Relaxed point defects in MgHg2Se2S (Cmc21)

Each is one defect in a periodic cell, named by the atoms that it adds and removes. Nearby atoms may have rearranged, and its site needn't be the most stable one. Unless it was free, the lattice is the bulk crystal's, which may come from another functional.

One S vacancy (Hg16Mg8S7Se16, charge +2), relaxed in r2SCAN+rVV10:
47
Lattice="0 -7.3037 6.915 0 -7.3037 -6.915 12.6892 0 0" pbc="T T T"
Se 4.339 -6.156 -4.457
Se 8.348 -6.155 -4.469
Se 2.077 -9.667 -4.424
Se 10.615 -9.676 -4.415
Hg 4.354 -8.66 -3.483
Hg 8.336 -8.651 -3.501
Mg 6.344 -4.856 -3.525
Hg 10.109 -4.651 -3.391
Hg 2.58 -4.637 -3.405
Mg 0.001 -9.035 -3.221
S 6.343 -4.729 -1.095
Se 2.107 -12.149 -0.954
S 6.345 -12.017 -1.034
S 0.001 -8.39 -0.951
Se 4.342 -1.275 -0.963
Se 8.345 -1.278 -0.974
S 0.002 -1.159 -1.023
Se 10.591 -12.147 -0.935
Se 4.359 -8.519 -0.875
Se 8.328 -8.521 -0.888
Se 2.021 -4.926 -0.884
Se 10.661 -4.914 -0.87
Mg 0.005 -13.431 -0.695
Hg 4.356 -13.369 -0.226
Hg 8.338 -13.375 -0.245
Hg 2.103 -2.367 -0.182
Hg 10.586 -2.346 -0.17
Hg 2.104 -9.624 -0.149
Hg 10.583 -9.608 -0.142
Hg 4.356 -5.972 -0.114
Hg 8.331 -5.98 -0.121
Mg 6.344 -9.849 0.034
Mg 12.683 -6.182 0.047
Mg 6.343 -2.554 -0.022
S 6.352 -9.921 2.448
S 6.344 -2.561 2.404
Se 10.666 -9.652 2.517
Se 2.038 -9.64 2.511
S 0.001 -6.208 2.493
Se 4.363 -6.042 2.53
Se 8.331 -6.038 2.526
Hg 2.112 -4.922 3.247
Hg 4.368 -8.56 3.283
Hg 8.343 -8.554 3.269
Hg 10.583 -4.931 3.272
Mg 0.003 -8.449 3.467
Mg 6.345 -4.734 3.46

One S vacancy (Hg16Mg8S7Se16, charge -2), relaxed in r2SCAN+rVV10:
47
Lattice="0 -7.3037 6.915 0 -7.3037 -6.915 12.6892 0 0" pbc="T T T"
Hg 1.351 -5.633 -4.777
S 6.334 -9.875 -4.473
Se 1.956 -9.459 -4.45
Se 10.628 -9.638 -4.282
Se 4.249 -5.913 -4.287
Se 8.401 -5.909 -4.322
Hg 4.345 -8.448 -3.631
Hg 8.301 -8.417 -3.595
Hg 11.227 -5.971 -3.511
Mg 12.609 -8.302 -3.35
Mg 6.335 -4.718 -3.443
Se 1.936 -4.908 -1.204
Se 2.159 -12.082 -1.069
S 6.355 -12.001 -1.023
S 6.351 -4.734 -0.992
Se 10.669 -12.159 -0.864
Se 4.35 -8.52 -0.929
Se 8.398 -8.535 -0.886
S 0.027 -8.34 -0.919
Se 10.661 -4.815 -0.89
Se 4.304 -1.223 -0.915
Se 8.356 -1.223 -0.91
Mg 0.122 -13.388 -0.264
Hg 4.142 -5.906 -0.248
Hg 2.011 -2.488 -0.242
Hg 8.46 -5.966 -0.066
Hg 4.349 -13.318 -0.004
Hg 8.361 -13.32 -0.033
Mg 6.36 -9.8 0.028
Hg 2.089 -9.567 0.031
Mg 0.009 -6.067 0.034
Mg 6.331 -2.514 -0.008
Hg 10.635 -2.34 -0.044
Hg 10.673 -9.59 0.083
S 6.345 -9.798 2.464
S 0.047 -6.18 2.475
Se 4.316 -6.035 2.462
Se 1.993 -9.907 2.624
Se 8.392 -6.095 2.62
Se 10.757 -10.003 2.671
Hg 2.116 -4.717 3.199
Hg 8.573 -8.717 3.293
Hg 4.161 -8.599 3.282
Mg 0.001 -8.464 3.395
Hg 10.666 -4.902 3.357
Mg 6.338 -4.794 3.458
S 12.671 -8.348 5.862

One S vacancy (Hg16Mg8S7Se16, charge -1, atomic moments summing to 0.6 μB), relaxed in r2SCAN+rVV10:
47
Lattice="0 -7.3037 6.915 0 -7.3037 -6.915 12.6892 0 0" pbc="T T T"
Se 1.936 -9.518 -4.416
Se 10.672 -9.586 -4.345
Se 8.441 -5.979 -4.32
Se 4.221 -5.947 -4.335
Hg 1.369 -5.458 -4.335
Hg 11.188 -5.535 -3.668
Hg 4.305 -8.487 -3.647
Hg 8.309 -8.518 -3.616
Mg 6.339 -4.761 -3.459
Mg 12.623 -8.214 -3.403
Se 1.959 -4.92 -1.205
S 6.376 -12.046 -1.034
S 0.001 -8.306 -0.98
S 6.343 -4.757 -1.011
Se 10.696 -12.163 -0.856
Se 2.13 -12.107 -0.941
Se 8.389 -8.565 -0.911
Se 4.355 -8.527 -0.944
Se 10.682 -4.88 -0.938
Se 4.299 -1.267 -0.931
Se 8.358 -1.24 -0.929
Hg 4.16 -5.934 -0.204
Hg 2.023 -2.506 -0.201
Mg 0.112 -13.388 -0.111
Hg 4.374 -13.362 -0.059
Hg 8.404 -13.332 -0.05
Hg 8.431 -6.002 -0.121
Hg 10.634 -2.369 -0.133
Mg 6.351 -9.838 0.002
Hg 10.67 -9.591 0.029
Hg 2.078 -9.53 -0.035
Mg 0.038 -6.076 0.047
Mg 6.337 -2.539 -0.017
S 6.348 -9.844 2.441
S 6.313 -2.59 2.433
S 0.038 -6.174 2.485
Se 4.285 -6.066 2.496
Se 1.954 -9.872 2.581
Se 10.747 -9.929 2.649
Se 8.425 -6.071 2.574
Hg 4.19 -8.659 3.279
Hg 8.515 -8.682 3.279
Hg 2.09 -4.772 3.303
Hg 10.677 -4.856 3.356
Mg 6.341 -4.822 3.439
Mg 0 -8.428 3.455
S 0.006 -8.33 5.927

One Se vacancy (Hg16Mg8S8Se15, charge +2), relaxed in r2SCAN+rVV10:
47
Lattice="0 -7.3037 6.915 0 -7.3037 -6.915 12.6892 0 0" pbc="T T T"
S 6.373 -9.873 -4.455
S 12.632 -6.23 -4.529
Se 2.019 -9.728 -4.382
Se 4.357 -6.1 -4.381
Se 8.325 -6.076 -4.403
Se 10.677 -9.711 -4.323
Hg 2.052 -4.972 -4.197
Hg 10.554 -4.908 -3.726
Hg 4.318 -8.657 -3.618
Hg 8.411 -8.586 -3.566
Mg 0.013 -8.417 -3.468
Mg 6.345 -4.75 -3.478
S 6.384 -12.044 -1.048
S 0.024 -8.417 -1.042
Se 10.785 -4.794 -1.03
S 6.405 -4.7 -1.046
Se 4.382 -1.267 -0.955
Se 8.332 -1.262 -0.987
S 12.604 -1.107 -0.994
Se 2.042 -12.231 -0.919
Se 10.621 -12.198 -0.934
Se 4.271 -8.623 -0.938
Se 8.341 -8.501 -0.915
Hg 4.388 -13.308 -0.178
Hg 10.589 -9.676 -0.204
Hg 8.556 -5.939 -0.235
Mg 12.625 -13.466 -0.068
Hg 8.388 -13.371 -0.146
Hg 1.993 -9.703 -0.051
Mg 6.35 -9.856 -0.025
Hg 4.876 -6.318 0.019
Hg 10.51 -2.318 -0.007
Hg 2.07 -1.774 0.005
Mg 6.372 -2.535 0.054
Mg 12.18 -6.464 0.186
S 6.373 -9.87 2.404
Se 8.332 -6.056 2.441
Se 10.683 -9.683 2.477
S 12.638 -6.241 2.502
Se 4.293 -6.04 2.547
Se 2.042 -9.684 2.618
Hg 4.383 -8.598 3.27
Hg 8.427 -8.572 3.259
Hg 1.988 -4.966 3.327
Hg 10.536 -4.953 3.341
Mg 6.353 -4.778 3.447
Mg 12.657 -8.457 3.502

One Se vacancy (Hg16Mg8S8Se15, charge -2), relaxed in r2SCAN+rVV10:
47
Lattice="0 -7.3037 6.915 0 -7.3037 -6.915 12.6892 0 0" pbc="T T T"
Se 2.049 -9.642 -4.523
Se 4.439 -6.026 -4.498
Se 8.478 -6.015 -4.44
Se 10.732 -9.64 -4.349
S 0.274 -6.11 -4.327
Hg 8.364 -8.591 -3.683
Hg 4.22 -8.516 -3.57
Hg 10.814 -4.996 -3.623
Mg 6.427 -4.748 -3.529
Mg 0.129 -8.366 -3.416
Hg 2.446 -4.768 -2.881
S 6.306 -12.045 -1.15
S 6.31 -4.71 -1.097
Se 8.388 -8.59 -0.966
S 0.147 -8.29 -0.952
Se 4.058 -1.485 -0.952
S 0.008 -1.06 -0.961
Se 2.111 -12.276 -0.918
Se 10.775 -12.175 -0.871
Se 4.323 -8.5 -0.896
Se 10.549 -4.903 -0.915
Se 8.319 -1.208 -0.948
Hg 3.789 -5.745 -0.735
Hg 4.41 -13.624 -0.206
Hg 8.408 -13.227 -0.242
Hg 10.74 -9.578 -0.168
Hg 8.254 -6.029 -0.17
Hg 10.633 -2.293 -0.17
Mg 6.328 -9.851 -0.06
Hg 1.135 -3.648 -0.131
Mg 6.245 -2.488 -0.103
Hg 2.176 -9.8 -0.012
Mg 0.106 -13.513 0.133
Mg 12.61 -6.079 0.081
Se 4.271 -6.008 2.174
S 6.315 -9.828 2.378
S 6.317 -2.533 2.361
Se 10.688 -9.695 2.539
S 0.066 -6.224 2.501
Se 8.4 -6.015 2.533
Se 2.025 -9.779 2.657
Hg 8.381 -8.598 3.265
Hg 10.723 -4.905 3.331
Hg 2.186 -4.783 3.343
Mg 6.263 -4.78 3.303
Hg 4.283 -8.375 3.384
Mg 0.006 -8.419 3.546

One Se vacancy (Hg16Mg8S8Se15, charge -1, atomic moments summing to 0.6 μB), relaxed in r2SCAN+rVV10:
47
Lattice="0 -7.3037 6.915 0 -7.3037 -6.915 12.6892 0 0" pbc="T T T"
Se 1.996 -9.721 -4.587
Se 10.693 -9.647 -4.356
Se 4.384 -6.059 -4.421
Se 8.449 -5.992 -4.431
S 0.266 -6.133 -4.32
Hg 8.359 -8.55 -3.655
Hg 4.206 -8.628 -3.62
Hg 10.802 -4.99 -3.635
Mg 6.396 -4.732 -3.518
Mg 0.091 -8.402 -3.446
Hg 2.42 -4.828 -2.944
S 6.275 -12.021 -1.109
S 6.302 -4.709 -1.078
Se 8.388 -8.576 -0.952
S 0.124 -8.309 -0.983
S 0.081 -1.16 -0.964
Se 8.325 -1.19 -0.952
Se 2.07 -12.254 -0.903
Se 10.788 -12.219 -0.877
Se 4.252 -8.456 -0.946
Se 10.626 -4.863 -0.921
Se 4.064 -1.444 -0.911
Hg 3.838 -5.72 -0.627
Hg 1.546 -3.537 -0.309
Hg 4.354 -13.544 -0.193
Hg 8.4 -13.203 -0.23
Hg 10.729 -9.624 -0.158
Hg 8.305 -6.018 -0.163
Hg 10.627 -2.258 -0.163
Mg 6.286 -9.789 -0.063
Mg 6.26 -2.473 -0.092
Hg 2.122 -9.768 0.001
Mg 0.114 -13.579 0.135
Mg 12.621 -6.108 0.058
Se 4.272 -6.01 2.215
S 6.292 -9.814 2.381
S 6.327 -2.533 2.372
Se 10.684 -9.695 2.536
S 0.062 -6.21 2.468
Se 8.388 -6.01 2.533
Se 2.035 -9.775 2.663
Hg 8.376 -8.595 3.26
Hg 10.701 -4.904 3.33
Mg 6.265 -4.774 3.337
Hg 4.289 -8.4 3.404
Hg 2.164 -4.832 3.377
Mg 0.009 -8.416 3.522

One interstitial S atom (Hg16Mg8S9Se16, charge -2), loosely relaxed in r2SCAN+rVV10:
49
Lattice="0 -7.3037 6.915 0 -7.3037 -6.915 12.6892 0 0" pbc="T T T"
S 1.645 -7.895 -5.664
S 6.406 -9.779 -4.513
Se 10.816 -9.624 -4.378
Se 8.345 -5.977 -4.42
S 12.397 -5.953 -4.321
Se 4.323 -5.925 -4.294
Hg 1.903 -4.766 -3.97
Hg 4.299 -8.501 -3.673
Hg 8.508 -8.513 -3.699
Mg 0.301 -8.322 -3.668
Se 2.253 -10.103 -3.461
Mg 6.376 -4.718 -3.411
Hg 10.465 -4.643 -3.435
S 0.004 -8.246 -1.154
Se 2.032 -4.842 -1.092
S 6.285 -11.997 -0.999
Se 8.385 -8.569 -1.001
S 6.377 -4.687 -0.986
Se 4.339 -1.368 -1.002
Se 10.815 -12.215 -0.918
Se 4.494 -8.376 -0.887
Se 8.379 -1.126 -0.859
Se 10.562 -4.845 -0.806
Se 2.014 -12.355 -0.673
Hg 2.163 -9.697 -0.684
Hg 10.746 -9.633 -0.36
Hg 8.449 -13.12 -0.215
Hg 4.325 -13.536 -0.07
Mg 0.008 -6.082 -0.121
Hg 8.32 -6.103 -0.085
Hg 4.248 -5.89 -0.061
Hg 10.72 -2.269 -0.123
Mg 6.375 -9.795 0.025
Hg 1.826 -2.605 0.027
Mg 6.388 -2.46 -0.036
Mg 0.033 -13.789 0.131
Se 2.058 -9.563 2.217
Se 10.509 -9.58 2.322
S 0.045 -6.165 2.305
S 6.468 -9.848 2.441
Se 4.441 -6.111 2.571
Se 8.391 -5.887 2.582
Mg 12.62 -8.447 3.138
Hg 4.316 -8.722 3.298
Hg 10.77 -4.888 3.335
Hg 8.397 -8.403 3.425
Mg 6.324 -4.647 3.487
Hg 2.118 -5.43 3.627
S 12.384 -8.32 5.47

One interstitial S atom (Hg16Mg8S9Se16, charge -1, atomic moments summing to 0.7 μB), relaxed in r2SCAN+rVV10:
49
Lattice="0 -7.3037 6.915 0 -7.3037 -6.915 12.6892 0 0" pbc="T T T"
S 1.712 -8.155 -5.529
S 6.406 -9.783 -4.523
Se 10.783 -9.645 -4.422
Se 8.324 -5.979 -4.429
S 12.433 -5.964 -4.351
Se 4.34 -5.941 -4.375
Hg 1.958 -4.824 -3.905
Hg 8.519 -8.51 -3.704
Mg 0.131 -8.286 -3.579
Hg 4.538 -8.41 -3.462
Hg 10.448 -4.672 -3.496
Se 2.259 -9.873 -3.399
Mg 6.353 -4.701 -3.44
S 12.624 -8.295 -1.087
Se 2.053 -4.972 -1.116
Se 4.296 -1.374 -1.051
S 6.317 -12.012 -1.017
Se 8.38 -8.571 -1.015
S 6.414 -4.68 -1.016
Se 10.853 -12.272 -0.897
Se 10.587 -4.823 -0.863
Se 8.352 -1.128 -0.879
Se 2.038 -12.366 -0.781
Se 4.449 -8.412 -0.771
Hg 2.081 -9.69 -0.478
Hg 10.675 -9.712 -0.291
Hg 4.357 -13.532 -0.154
Hg 8.475 -13.133 -0.207
Hg 1.818 -2.653 -0.196
Hg 10.667 -2.248 -0.184
Hg 8.382 -6.097 -0.118
Mg 12.661 -6.102 -0.118
Hg 4.347 -5.853 -0.073
Mg 6.347 -2.454 -0.05
Mg 6.401 -9.82 0.015
Mg 0.13 -13.817 0.177
Se 2.042 -9.595 2.286
S 12.673 -6.127 2.306
S 6.441 -9.829 2.429
Se 10.527 -9.567 2.377
Se 8.371 -5.909 2.546
Se 4.378 -6.018 2.564
Hg 4.33 -8.621 3.236
Mg 12.629 -8.398 3.164
Hg 8.369 -8.413 3.404
Hg 2.028 -5.213 3.448
Hg 10.683 -4.867 3.378
Mg 6.338 -4.653 3.472
S 12.519 -8.372 5.533

One interstitial Se atom (Hg16Mg8S8Se17, charge -2), loosely relaxed in r2SCAN+rVV10:
49
Lattice="0 -7.3037 6.915 0 -7.3037 -6.915 12.6892 0 0" pbc="T T T"
Se 1.755 -8.084 -5.616
S 6.396 -9.783 -4.523
Se 10.824 -9.634 -4.404
Se 8.376 -5.978 -4.417
S 12.422 -6.043 -4.355
Se 4.395 -5.926 -4.369
Hg 1.953 -4.88 -4.016
Hg 8.512 -8.523 -3.736
Hg 4.379 -8.451 -3.556
Mg 0.275 -8.378 -3.527
Hg 10.545 -4.671 -3.457
Mg 6.405 -4.709 -3.418
Se 2.317 -10.004 -3.101
Se 2.067 -5.044 -1.177
S 12.66 -8.276 -1.058
Se 4.346 -1.445 -1.084
S 6.265 -12.023 -1.023
Se 8.456 -8.636 -1.04
S 6.457 -4.673 -1
Se 10.821 -12.325 -0.939
Se 8.389 -1.11 -0.855
Se 4.609 -8.333 -0.806
Se 10.565 -4.85 -0.824
Se 1.976 -12.454 -0.655
Hg 10.785 -9.759 -0.364
Hg 2.249 -9.704 -0.43
Hg 4.291 -13.612 -0.168
Hg 8.42 -13.093 -0.196
Hg 10.704 -2.273 -0.164
Hg 8.359 -6.186 -0.134
Mg 12.671 -6.096 -0.115
Hg 4.358 -5.839 -0.054
Hg 1.839 -2.812 -0.075
Mg 6.448 -9.825 -0.003
Mg 6.401 -2.453 -0.043
Mg 0.043 -13.925 0.101
Se 2.066 -9.609 2.271
Se 10.496 -9.611 2.313
S 0.005 -6.141 2.309
S 6.497 -9.855 2.413
Se 8.349 -5.922 2.538
Se 4.348 -6.041 2.58
Mg 12.596 -8.439 3.086
Hg 4.387 -8.651 3.217
Hg 10.681 -4.871 3.316
Hg 8.401 -8.42 3.436
Mg 6.305 -4.658 3.463
Hg 2.01 -5.311 3.623
S 12.49 -8.475 5.44

One interstitial Se atom (Hg16Mg8S8Se17, charge -1, atomic moments summing to 0.7 μB), relaxed in r2SCAN+rVV10:
49
Lattice="0 -7.3037 6.915 0 -7.3037 -6.915 12.6892 0 0" pbc="T T T"
Se 1.857 -8.211 -5.538
S 6.393 -9.8 -4.524
Se 10.788 -9.659 -4.421
Se 8.358 -5.995 -4.418
S 12.455 -6.026 -4.364
Se 4.393 -5.948 -4.38
Hg 1.986 -4.859 -3.946
Hg 8.509 -8.533 -3.721
Mg 0.12 -8.329 -3.511
Hg 10.504 -4.71 -3.483
Hg 4.556 -8.407 -3.416
Mg 6.392 -4.705 -3.434
Se 2.254 -9.9 -3.29
Se 2.077 -5.093 -1.167
Se 4.34 -1.424 -1.116
S 6.318 -12.042 -1.026
Se 8.4 -8.61 -1.032
S 12.613 -8.319 -1.039
S 6.448 -4.704 -1.013
Se 10.838 -12.302 -0.919
Se 10.601 -4.843 -0.851
Se 8.373 -1.146 -0.87
Se 2.059 -12.425 -0.74
Se 4.48 -8.43 -0.743
Hg 2.099 -9.73 -0.447
Hg 10.682 -9.751 -0.276
Hg 1.849 -2.763 -0.285
Hg 4.392 -13.61 -0.158
Hg 8.463 -13.15 -0.189
Hg 10.683 -2.266 -0.186
Hg 8.404 -6.148 -0.135
Mg 12.67 -6.121 -0.1
Hg 4.388 -5.871 -0.064
Mg 6.37 -2.48 -0.052
Mg 6.427 -9.853 0.006
Mg 0.085 -13.825 0.14
Se 2.059 -9.618 2.295
S 12.673 -6.145 2.32
S 6.483 -9.847 2.415
Se 10.54 -9.605 2.388
Se 8.363 -5.936 2.532
Se 4.351 -6.008 2.566
Hg 4.377 -8.614 3.175
Mg 12.637 -8.421 3.156
Hg 8.396 -8.43 3.416
Hg 10.663 -4.879 3.352
Hg 1.998 -5.229 3.503
Mg 6.336 -4.675 3.464
S 12.549 -8.421 5.529

One interstitial Mg atom (Hg16Mg9S8Se16, charge +2), relaxed in r2SCAN+rVV10:
49
Lattice="0 -7.3037 6.915 0 -7.3037 -6.915 12.6892 0 0" pbc="T T T"
Mg 6.346 -7.429 -5.735
S 6.356 -9.705 -4.584
S 0.001 -6.253 -4.493
Se 4.367 -6.118 -4.475
Se 8.321 -6.109 -4.483
Se 1.981 -9.726 -4.444
Se 10.724 -9.737 -4.443
Hg 1.949 -4.877 -3.601
Hg 10.755 -4.877 -3.586
Hg 4.129 -8.659 -3.467
Hg 8.597 -8.631 -3.474
Mg 6.341 -4.786 -3.481
Mg 0.003 -8.449 -3.44
S 6.347 -4.994 -1.083
S 0.002 -1.142 -1.053
Se 1.871 -12.141 -1.013
S 6.346 -12.079 -1.023
Se 10.819 -12.135 -1.003
S 12.687 -8.367 -1.021
Se 2.065 -4.893 -0.958
Se 4.328 -8.623 -0.874
Se 8.358 -8.629 -0.884
Se 10.625 -4.886 -0.947
Se 4.454 -1.204 -0.817
Se 8.235 -1.203 -0.829
Hg 4.094 -13.113 -0.287
Hg 8.599 -13.119 -0.297
Hg 2.105 -2.334 -0.198
Hg 10.582 -2.318 -0.194
Hg 2.01 -9.624 -0.094
Hg 10.675 -9.614 -0.081
Mg 0 -6.14 -0.057
Hg 4.242 -6.093 -0.085
Hg 8.455 -6.107 -0.098
Mg 6.345 -2.853 -0.117
Mg -0.001 -13.575 -0.005
Mg 6.341 -9.891 0.053
S 0.001 -6.266 2.372
S 6.348 -9.868 2.481
Se 2.099 -9.676 2.562
Se 10.6 -9.676 2.572
Se 4.355 -6 2.567
Se 8.338 -5.997 2.556
Hg 2.014 -4.968 3.206
Hg 10.676 -4.981 3.223
Mg 0.006 -8.453 3.432
Hg 4.366 -8.523 3.378
Hg 8.333 -8.517 3.366
Mg 6.347 -4.641 3.439

One interstitial Hg atom (Hg17Mg8S8Se16, charge +2), loosely relaxed in r2SCAN+rVV10:
49
Lattice="0 -7.3037 6.915 0 -7.3037 -6.915 12.6892 0 0" pbc="T T T"
Se 1.905 -9.831 -4.46
Se 10.683 -9.728 -4.538
Hg 7.39 -7.992 -4.537
S 0.093 -6.27 -4.486
Se 4.395 -6.081 -4.461
Se 8.524 -5.805 -4.439
Hg 2.181 -4.897 -3.693
Hg 3.959 -8.552 -3.588
Mg 0.003 -8.483 -3.486
Mg 6.356 -4.711 -3.542
Hg 11.044 -4.999 -3.295
Hg 9.376 -9.055 -2.565
S 6.235 -11.984 -1.071
S 6.244 -4.783 -1.128
Se 4.272 -8.486 -0.98
S 12.596 -8.373 -1.046
Se 1.92 -4.898 -1.034
Se 4.182 -1.212 -1.025
S 12.618 -1.077 -0.987
Se 1.94 -12.179 -0.938
Se 10.704 -12.106 -0.95
Se 8.127 -1.08 -0.927
Se 10.616 -4.83 -0.742
Hg 10.413 -2.176 -0.52
Se 8.4 -8.51 -0.403
Hg 8.377 -13.032 -0.278
Hg 4.189 -13.31 -0.2
Hg 2.035 -9.628 -0.232
Hg 4.138 -5.95 -0.154
Mg 6.149 -2.575 -0.196
Hg 1.993 -2.399 -0.198
Hg 8.252 -5.81 -0.085
Mg 12.635 -13.481 0.006
Mg 6.21 -9.817 -0.022
Mg 12.675 -6.188 0.019
Hg 10.942 -9.749 0.3
S 6.043 -2.631 2.257
S 6.21 -9.818 2.406
Se 1.895 -9.714 2.441
S 0.081 -6.288 2.432
Se 4.385 -6.054 2.47
Se 8.449 -5.952 2.579
Se 10.537 -9.775 2.828
Hg 4.112 -8.581 3.237
Hg 8.172 -8.477 3.251
Hg 2.149 -5.029 3.349
Hg 10.831 -4.968 3.284
Mg 6.37 -4.77 3.438
Mg 12.634 -8.449 3.505

S in place of one Mg atom (Hg16Mg7S9Se16, charge +2), loosely relaxed in r2SCAN+rVV10:
48
Lattice="0 -7.3037 6.915 0 -7.3037 -6.915 12.6892 0 0" pbc="T T T"
Se 4.333 -6.012 -4.379
Se 10.658 -9.682 -4.294
Se 2.027 -9.646 -4.323
S 0.05 -6.261 -4.311
Se 8.401 -6.003 -4.349
Hg 8.339 -8.55 -3.628
Hg 4.341 -8.537 -3.595
Hg 10.744 -5.046 -3.578
Hg 2.039 -4.948 -3.625
Mg 12.682 -8.437 -3.369
Mg 6.35 -4.745 -3.444
Se 1.943 -12.277 -1.058
Se 10.793 -12.317 -1.038
S 6.345 -12.048 -1.026
S 0.02 -8.438 -0.956
S 6.339 -4.775 -1.019
Se 4.361 -1.224 -1.012
Se 8.349 -1.25 -1.021
Se 4.284 -8.616 -0.925
Se 8.376 -8.621 -0.947
Se 2.031 -4.873 -0.945
Se 10.677 -4.879 -0.906
S 12.58 -13.502 -0.323
Hg 4.281 -6.055 -0.169
Hg 8.398 -6.053 -0.206
Hg 4.323 -13.369 -0.091
Hg 2.047 -9.726 -0.066
Mg 0.025 -6.173 -0.066
Hg 8.24 -13.45 -0.033
Mg 6.329 -9.85 0.008
Hg 10.645 -9.477 0.03
Mg 6.344 -2.551 -0.031
Hg 2.359 -2.479 0.025
Hg 10.39 -2.45 0.032
S 6.327 -9.867 2.427
S 0.029 -6.162 2.359
S 6.337 -2.542 2.402
Se 4.373 -6.042 2.505
Se 8.33 -6.045 2.49
Se 10.66 -9.761 2.619
Se 1.987 -9.702 2.576
Hg 10.616 -4.975 3.091
Hg 2.113 -4.912 3.135
Hg 4.274 -8.581 3.205
Hg 8.375 -8.578 3.184
Mg 12.653 -8.345 3.33
Mg 6.352 -4.728 3.454
S 12.617 -8.1 5.857

S in place of one Mg atom (Hg16Mg7S9Se16, charge -2), relaxed in r2SCAN+rVV10:
48
Lattice="0 -7.3037 6.915 0 -7.3037 -6.915 12.6892 0 0" pbc="T T T"
S 0.032 -6.941 -5.608
S 6.347 -9.814 -4.527
Se 4.309 -6 -4.466
Se 8.362 -6.02 -4.483
Se 2.055 -9.803 -4.391
Se 10.663 -9.787 -4.418
S 0.014 -5.898 -3.815
Hg 4.25 -8.53 -3.678
Hg 8.462 -8.546 -3.687
Mg 0.014 -8.399 -3.64
Hg 10.455 -4.672 -3.555
Mg 6.345 -4.798 -3.503
Hg 2.238 -4.619 -3.502
S 12.686 -8.467 -1.151
S 6.339 -4.772 -1.063
S 6.318 -12.047 -1.05
Se 4.321 -8.579 -0.981
Se 8.355 -8.59 -0.991
Se 1.749 -12.407 -0.895
Se 10.908 -12.411 -0.872
Se 10.614 -4.872 -0.878
Se 4.32 -1.242 -0.905
Se 8.35 -1.236 -0.924
Se 2.062 -4.856 -0.846
Hg 2.046 -9.887 -0.441
Hg 10.647 -9.877 -0.434
Hg 4.129 -13.206 -0.287
Hg 8.51 -13.192 -0.316
Mg 12.683 -6.238 -0.163
Hg 10.731 -2.245 -0.178
Hg 4.279 -6.057 -0.125
Hg 8.4 -6.072 -0.137
Hg 1.923 -2.212 -0.129
Mg 6.336 -9.841 -0.032
Mg 6.339 -2.557 -0.048
Se 2.109 -9.554 2.313
Se 10.594 -9.572 2.319
S 12.682 -6.22 2.289
S 6.357 -9.879 2.406
Se 4.355 -6.024 2.538
Se 8.347 -5.997 2.53
Mg 0.003 -8.451 3.265
Hg 8.378 -8.532 3.334
Hg 4.343 -8.561 3.359
Hg 2.015 -5.028 3.419
Hg 10.69 -4.99 3.437
Mg 6.341 -4.7 3.428
S 12.68 -8.466 5.648

S in place of one Mg atom (Hg16Mg7S9Se16, charge +1, atomic moments summing to 0.7 μB), relaxed in r2SCAN+rVV10:
48
Lattice="0 -7.3037 6.915 0 -7.3037 -6.915 12.6892 0 0" pbc="T T T"
S 0.145 -6.218 -4.385
Se 4.397 -6.027 -4.377
Se 2.004 -9.673 -4.328
Se 10.666 -9.671 -4.326
Se 8.421 -6.023 -4.334
Hg 8.325 -8.587 -3.661
Hg 2.127 -4.916 -3.657
Hg 4.283 -8.545 -3.578
Hg 10.805 -5.112 -3.576
Mg 0.002 -8.377 -3.402
Mg 6.379 -4.738 -3.44
Se 10.573 -12.34 -1.135
S 6.383 -12.03 -1.035
Se 8.418 -8.67 -0.97
S 0.058 -8.412 -0.976
Se 2.017 -4.86 -0.963
S 6.363 -4.748 -1.015
Se 8.304 -1.256 -0.996
Se 4.372 -1.142 -0.958
Se 4.375 -8.522 -0.915
Se 10.66 -4.938 -0.903
Se 1.982 -12.18 -0.841
S 12.202 -13.706 -0.373
Hg 8.373 -6.126 -0.224
Hg 4.281 -13.187 -0.117
Hg 2.154 -9.663 -0.079
Hg 4.278 -5.976 -0.15
Hg 8.277 -13.419 -0.032
Mg 6.36 -9.843 0.013
Hg 10.715 -9.57 -0.044
Mg 0.037 -6.169 -0.023
Hg 2.441 -2.508 0.039
Mg 6.318 -2.535 -0.02
Hg 10.389 -2.483 -0.02
S 6.328 -9.856 2.434
S 0.113 -6.119 2.399
S 6.303 -2.558 2.411
Se 8.331 -6.075 2.468
Se 4.349 -6.018 2.518
Se 10.659 -9.813 2.556
Se 2.006 -9.656 2.587
Hg 10.641 -4.99 2.987
Hg 8.415 -8.611 3.226
Hg 4.287 -8.556 3.272
Mg 12.62 -8.343 3.265
Mg 6.36 -4.752 3.449
Hg 2.179 -4.879 3.477
S 12.323 -8.263 5.748

S in place of one Mg atom (Hg16Mg7S9Se16, charge -1, atomic moments summing to 0.7 μB), loosely relaxed in r2SCAN+rVV10:
48
Lattice="0 -7.3037 6.915 0 -7.3037 -6.915 12.6892 0 0" pbc="T T T"
S 12.663 -6.801 -5.543
Se 4.322 -6.033 -4.496
Se 8.363 -6.036 -4.507
Se 10.667 -9.755 -4.436
Se 2.037 -9.747 -4.43
Hg 4.267 -8.559 -3.653
Hg 8.447 -8.561 -3.672
S 0.008 -5.898 -3.73
Mg 0.003 -8.417 -3.574
Mg 6.345 -4.8 -3.526
Hg 2.386 -4.57 -3.481
Hg 10.301 -4.594 -3.473
S 6.334 -12.05 -1.063
S 12.688 -8.511 -1.113
S 6.338 -4.774 -1.082
Se 4.311 -8.586 -0.974
Se 8.367 -8.593 -0.989
Se 1.775 -12.422 -0.925
Se 10.903 -12.416 -0.918
Se 2.045 -4.897 -0.883
Se 10.628 -4.897 -0.873
Se 4.319 -1.26 -0.921
Se 8.356 -1.252 -0.931
Hg 8.515 -13.204 -0.351
Hg 2.06 -9.914 -0.411
Hg 10.625 -9.901 -0.413
Hg 4.16 -13.217 -0.332
Hg 1.933 -2.266 -0.193
Hg 10.733 -2.26 -0.209
Mg 12.682 -6.287 -0.145
Hg 4.302 -6.061 -0.134
Hg 8.369 -6.075 -0.14
Mg 6.34 -2.562 -0.052
Mg 6.339 -9.843 -0.042
Se 2.086 -9.554 2.334
Se 10.621 -9.574 2.338
S -0.001 -6.219 2.293
S 6.354 -9.876 2.396
S 6.35 -2.516 2.383
Se 4.338 -6.014 2.524
Se 8.354 -6.01 2.519
Hg 4.349 -8.552 3.347
Hg 8.373 -8.545 3.334
Mg 0.004 -8.425 3.329
Hg 2.012 -4.982 3.376
Hg 10.681 -4.976 3.383
Mg 6.344 -4.709 3.414
S 12.685 -8.385 5.722
